Relaxed surfaces of Cr7Se12 (C2/m)

Miller indices refer to the conventional cell with roughly a = 15.4 Å, b = 3.6 Å, c = 15.1 Å, beta = 102.2°. A slab's termination, or an adsorbate's site, needn't be the most stable one. Unless it was free, the lattice is the bulk crystal's, which may come from another functional.

A (10-1) slab (14 Cr and 24 Se atoms, net moment 28.1 μB), relaxed in RPBE:
38
Lattice="3.6521 0 0 0 19.2608 0 0 0 26.9807" pbc="T T F"
Se 0 11.523 7.163
Cr 1.826 12.921 8.118
Se 1.826 8.668 8.6
Se 0 14.705 8.656
Se 0 0.732 9.201
Cr 0 10.248 9.391
Se 0 5.771 9.604
Cr 1.826 2.169 10.139
Se 1.826 11.843 10.275
Cr 1.826 14.455 10.498
Cr 1.826 7.266 10.69
Se 1.826 17.016 10.71
Se 0 3.784 10.978
Cr 0 18.694 11.419
Se 0 8.811 11.532
Se 1.826 0.962 12.233
Se 0 14.133 12.27
Cr 1.826 15.899 12.954
Se 1.826 6.512 13.272
Se 0 17.47 13.709
Cr 0 8.083 14.027
Se 0 3.76 14.748
Se 1.826 9.849 14.71
Se 1.826 15.172 15.449
Cr 1.826 5.289 15.562
Se 1.826 0.937 16.003
Se 0 6.966 16.271
Cr 0 16.717 16.291
Cr 0 9.527 16.482
Se 0 12.139 16.705
Cr 0 2.552 16.842
Se 1.826 18.211 17.377
Cr 1.826 13.734 17.59
Se 1.826 3.989 17.78
Se 1.826 9.277 18.324
Se 0 15.314 18.381
Cr 0 11.061 18.863
Se 1.826 12.459 19.818

A (10-1) slab with H added as an adsorbate (28 Cr, 1 H and 48 Se atoms, net moment 57.2 μB), relaxed in RPBE with the first 38 atoms held:
77
Lattice="7.3041 0 0 0 19.2608 0 0 0 26.9807" pbc="T T F"
Se 0 11.523 5.913
Se 3.652 11.523 5.913
Cr 1.826 12.921 6.868
Cr 5.478 12.921 6.868
Se 1.826 8.668 7.35
Se 5.478 8.668 7.35
Se 0 14.705 7.406
Se 3.652 14.705 7.406
Se 0 0.732 7.951
Se 3.652 0.732 7.951
Cr 0 10.248 8.141
Cr 3.652 10.248 8.141
Se 0 5.771 8.354
Se 3.652 5.771 8.354
Cr 1.826 2.169 8.889
Cr 5.478 2.169 8.889
Se 1.826 11.843 9.025
Se 5.478 11.843 9.025
Cr 1.826 14.455 9.248
Cr 5.478 14.455 9.248
Cr 1.826 7.266 9.44
Cr 5.478 7.266 9.44
Se 1.826 17.016 9.46
Se 5.478 17.016 9.46
Se 0 3.784 9.728
Se 3.652 3.784 9.728
Cr 0 18.694 10.169
Cr 3.652 18.694 10.169
Se 0 8.811 10.282
Se 3.652 8.811 10.282
Se 1.826 0.962 10.983
Se 5.478 0.962 10.983
Se 0 14.133 11.02
Se 3.652 14.133 11.02
Cr 1.826 15.899 11.704
Cr 5.478 15.899 11.704
Se 1.826 6.512 12.022
Se 5.478 6.512 12.022
Se 0 17.465 12.469
Se 3.652 17.464 12.469
Cr 0 8.083 12.775
Cr 3.652 8.078 12.771
Se 0 3.766 13.493
Se 3.652 3.772 13.492
Se 1.826 9.837 13.482
Se 5.478 9.837 13.482
Se 1.814 15.178 14.223
Se 5.49 15.178 14.223
Cr 1.821 5.291 14.312
Cr 5.483 5.291 14.312
Se 1.83 0.986 14.733
Se 5.475 0.986 14.733
Se 0 6.963 15.021
Se 3.652 6.953 15.018
Cr 3.652 16.718 15.046
Cr 0 16.824 14.975
Cr 0 9.516 15.251
Cr 3.652 9.478 15.254
Se 0 12.136 15.51
Se 3.652 12.119 15.473
Cr 0 2.58 15.601
Cr 3.652 2.588 15.597
Se 1.833 18.248 16.087
Se 5.471 18.248 16.087
Cr 1.905 13.668 16.35
Cr 5.399 13.668 16.35
Se 1.824 4.013 16.547
Se 5.48 4.013 16.547
Se 0 15.267 17.019
Se 1.826 9.242 17.09
Se 5.478 9.242 17.09
Se 3.652 15.305 17.157
Cr 0 11.023 17.669
Cr 3.652 11.005 17.652
H 0 15.789 18.415
Se 1.834 12.436 18.596
Se 5.47 12.436 18.596

A (10-1) slab with OH added as an adsorbate (28 Cr, 1 H, 1 O and 48 Se atoms, net moment 55.4 μB), relaxed in RPBE with the first 38 atoms held:
78
Lattice="7.3041 0 0 0 19.2608 0 0 0 26.9807" pbc="T T F"
Se 0 11.523 5.913
Se 3.652 11.523 5.913
Cr 1.826 12.921 6.868
Cr 5.478 12.921 6.868
Se 1.826 8.668 7.35
Se 5.478 8.668 7.35
Se 0 14.705 7.406
Se 3.652 14.705 7.406
Se 0 0.732 7.951
Se 3.652 0.732 7.951
Cr 0 10.248 8.141
Cr 3.652 10.248 8.141
Se 0 5.771 8.354
Se 3.652 5.771 8.354
Cr 1.826 2.169 8.889
Cr 5.478 2.169 8.889
Se 1.826 11.843 9.025
Se 5.478 11.843 9.025
Cr 1.826 14.455 9.248
Cr 5.478 14.455 9.248
Cr 1.826 7.266 9.44
Cr 5.478 7.266 9.44
Se 1.826 17.016 9.46
Se 5.478 17.016 9.46
Se 0 3.784 9.728
Se 3.652 3.784 9.728
Cr 0 18.694 10.169
Cr 3.652 18.694 10.169
Se 0 8.811 10.282
Se 3.652 8.811 10.282
Se 1.826 0.962 10.983
Se 5.478 0.962 10.983
Se 0 14.133 11.02
Se 3.652 14.133 11.02
Cr 1.826 15.899 11.704
Cr 5.478 15.899 11.704
Se 1.826 6.512 12.022
Se 5.478 6.512 12.022
Se 0.001 17.475 12.455
Se 3.652 17.475 12.458
Cr 0.001 8.09 12.77
Cr 3.652 8.085 12.775
Se 1.829 9.863 13.443
Se 5.477 9.861 13.444
Se 0.001 3.778 13.55
Se 3.653 3.69 13.708
Se 1.834 15.184 14.192
Se 5.478 15.185 14.194
Cr 1.843 5.296 14.347
Cr 5.466 5.3 14.344
Se 1.864 1.007 14.851
Se 5.449 1 14.862
Se 0.003 7.001 15.014
Se 3.652 6.999 15.027
Cr 0.005 16.732 15.024
Cr 3.655 16.732 15.046
Cr 0.003 9.544 15.215
Cr 3.651 9.55 15.218
Se 0.002 12.158 15.43
Se 3.655 12.158 15.437
Cr 0.004 2.613 15.673
Cr 3.649 2.475 16.042
Se 1.813 18.213 16.125
Se 5.501 18.204 16.128
Cr 1.827 13.748 16.328
Cr 5.483 13.749 16.33
Se 1.789 4.108 16.583
Se 5.519 4.106 16.57
Se 1.826 9.301 17.063
Se 5.48 9.301 17.061
Se 0.004 15.327 17.118
Se 3.654 15.319 17.127
Cr 0.001 11.085 17.585
Cr 3.654 11.082 17.593
O 3.662 1.64 17.659
H 3.657 2.22 18.442
Se 1.827 12.475 18.556
Se 5.481 12.475 18.557

A (10-1) slab (28 Cr and 48 Se atoms, net moment 56.3 μB), relaxed in RPBE with the first 38 atoms held:
76
Lattice="7.3041 0 0 0 19.2608 0 0 0 26.9807" pbc="T T F"
Se 0 11.523 5.913
Se 3.652 11.523 5.913
Cr 1.826 12.921 6.868
Cr 5.478 12.921 6.868
Se 1.826 8.668 7.35
Se 5.478 8.668 7.35
Se 0 14.705 7.406
Se 3.652 14.705 7.406
Se 0 0.732 7.951
Se 3.652 0.732 7.951
Cr 0 10.248 8.141
Cr 3.652 10.248 8.141
Se 0 5.771 8.354
Se 3.652 5.771 8.354
Cr 1.826 2.169 8.889
Cr 5.478 2.169 8.889
Se 1.826 11.843 9.025
Se 5.478 11.843 9.025
Cr 1.826 14.455 9.248
Cr 5.478 14.455 9.248
Cr 1.826 7.266 9.44
Cr 5.478 7.266 9.44
Se 1.826 17.016 9.46
Se 5.478 17.016 9.46
Se 0 3.784 9.728
Se 3.652 3.784 9.728
Cr 0 18.694 10.169
Cr 3.652 18.694 10.169
Se 0 8.811 10.282
Se 3.652 8.811 10.282
Se 1.826 0.962 10.983
Se 5.478 0.962 10.983
Se 0 14.133 11.02
Se 3.652 14.133 11.02
Cr 1.826 15.899 11.704
Cr 5.478 15.899 11.704
Se 1.826 6.512 12.022
Se 5.478 6.512 12.022
Se 0 17.468 12.463
Se 3.652 17.469 12.463
Cr 0 8.082 12.776
Cr 3.652 8.081 12.777
Se 0 3.756 13.489
Se 3.651 3.755 13.498
Se 1.826 9.846 13.46
Se 5.478 9.846 13.46
Se 1.826 15.159 14.193
Se 5.477 15.16 14.193
Cr 1.825 5.285 14.309
Cr 5.479 5.284 14.308
Se 1.829 0.92 14.755
Se 5.476 0.923 14.758
Se -0.001 6.96 15.02
Se 3.652 6.959 15.021
Cr 0 16.698 15.043
Cr 3.652 16.7 15.043
Cr 0 9.516 15.233
Cr 3.652 9.518 15.233
Se 0 12.126 15.45
Se 3.652 12.127 15.453
Cr 0.002 2.544 15.577
Cr 3.65 2.545 15.59
Se 1.824 18.193 16.129
Se 5.479 18.192 16.128
Cr 1.825 13.72 16.333
Cr 5.478 13.72 16.333
Se 1.826 3.98 16.523
Se 5.479 3.977 16.521
Se 1.825 9.264 17.073
Se 5.478 9.264 17.073
Se 0 15.296 17.131
Se 3.652 15.295 17.131
Cr 3.652 11.049 17.611
Cr -0.001 11.05 17.609
Se 1.826 12.448 18.564
Se 5.478 12.448 18.564
